Relaxed point defects in ErNi2Al3 (P6/mmm)

Each is one defect in a periodic cell, named by the atoms that it adds and removes. Nearby atoms may have rearranged, and its site needn't be the most stable one. Unless it was free, the lattice is the bulk crystal's, which may come from another functional.

One interstitial Si atom (Al36Er12Ni24Si), relaxed in r2SCAN with the lattice free:
73
Lattice="4.461 7.7266 0 4.461 -7.7266 0 0 0 -16.2808" pbc="T T T"
Al 3.137 -5.43 -14.229
Al 1.335 -2.308 -14.229
Al 2.667 -0.001 -14.229
Al 6.271 -0.001 -14.229
Al 1.34 2.297 -14.229
Er 4.469 2.571 -14.188
Al 3.142 5.419 -14.229
Er 4.469 -2.58 -13.657
Ni 4.469 -4.96 -12.181
Ni 2.407 -1.389 -12.181
Ni 6.531 -1.389 -12.181
Er 0.008 -0.004 -12.234
Al 4.469 0.066 -12.154
Ni 2.413 1.384 -12.189
Ni 6.525 1.384 -12.189
Al 2.299 3.824 -12.154
Al 6.639 3.824 -12.154
Ni 4.469 4.945 -12.189
Al 3.143 -5.441 -10.161
Al 1.328 -2.298 -10.161
Al 2.655 -0.001 -10.161
Al 6.283 -0.001 -10.161
Al 1.334 2.286 -10.161
Al 3.149 5.429 -10.161
Er 4.469 -2.58 -10.115
Er 4.469 2.571 -10.146
Ni 4.469 -4.939 -8.145
Ni 2.426 -1.4 -8.145
Ni 6.512 -1.4 -8.145
Er 0.008 -0.004 -8.145
Al 4.469 0.003 -8.145
Ni 2.424 1.391 -8.145
Ni 6.514 1.391 -8.145
Al 2.245 3.855 -8.145
Al 6.693 3.855 -8.145
Ni 4.469 4.933 -8.145
Er 4.469 -2.58 -6.174
Al 3.143 -5.441 -6.129
Al 1.328 -2.298 -6.129
Al 2.655 -0.001 -6.129
Al 6.283 -0.001 -6.129
Al 1.334 2.286 -6.129
Er 4.469 2.571 -6.144
Al 3.149 5.429 -6.129
Ni 4.469 -4.96 -4.109
Ni 2.407 -1.389 -4.109
Ni 6.531 -1.389 -4.109
Er 0.008 -0.004 -4.055
Al 4.469 0.066 -4.136
Ni 2.413 1.384 -4.1
Ni 6.525 1.384 -4.1
Al 2.299 3.824 -4.136
Al 6.639 3.824 -4.136
Ni 4.469 4.945 -4.1
Er 4.469 -2.58 -2.633
Al 3.137 -5.43 -2.06
Al 1.335 -2.308 -2.06
Al 2.667 -0.001 -2.06
Al 6.271 -0.001 -2.06
Al 1.34 2.297 -2.06
Er 4.469 2.571 -2.102
Al 3.142 5.419 -2.06
Ni 4.469 -4.859 -0.004
Si 4.469 -2.58 -0.004
Ni 2.495 -1.44 -0.004
Ni 6.443 -1.44 -0.004
Er 0.008 -0.004 -0.004
Al 4.469 0.085 -0.004
Ni 2.402 1.378 -0.004
Ni 6.536 1.378 -0.004
Al 2.316 3.814 -0.004
Al 6.622 3.814 -0.004
Ni 4.469 4.958 -0.004
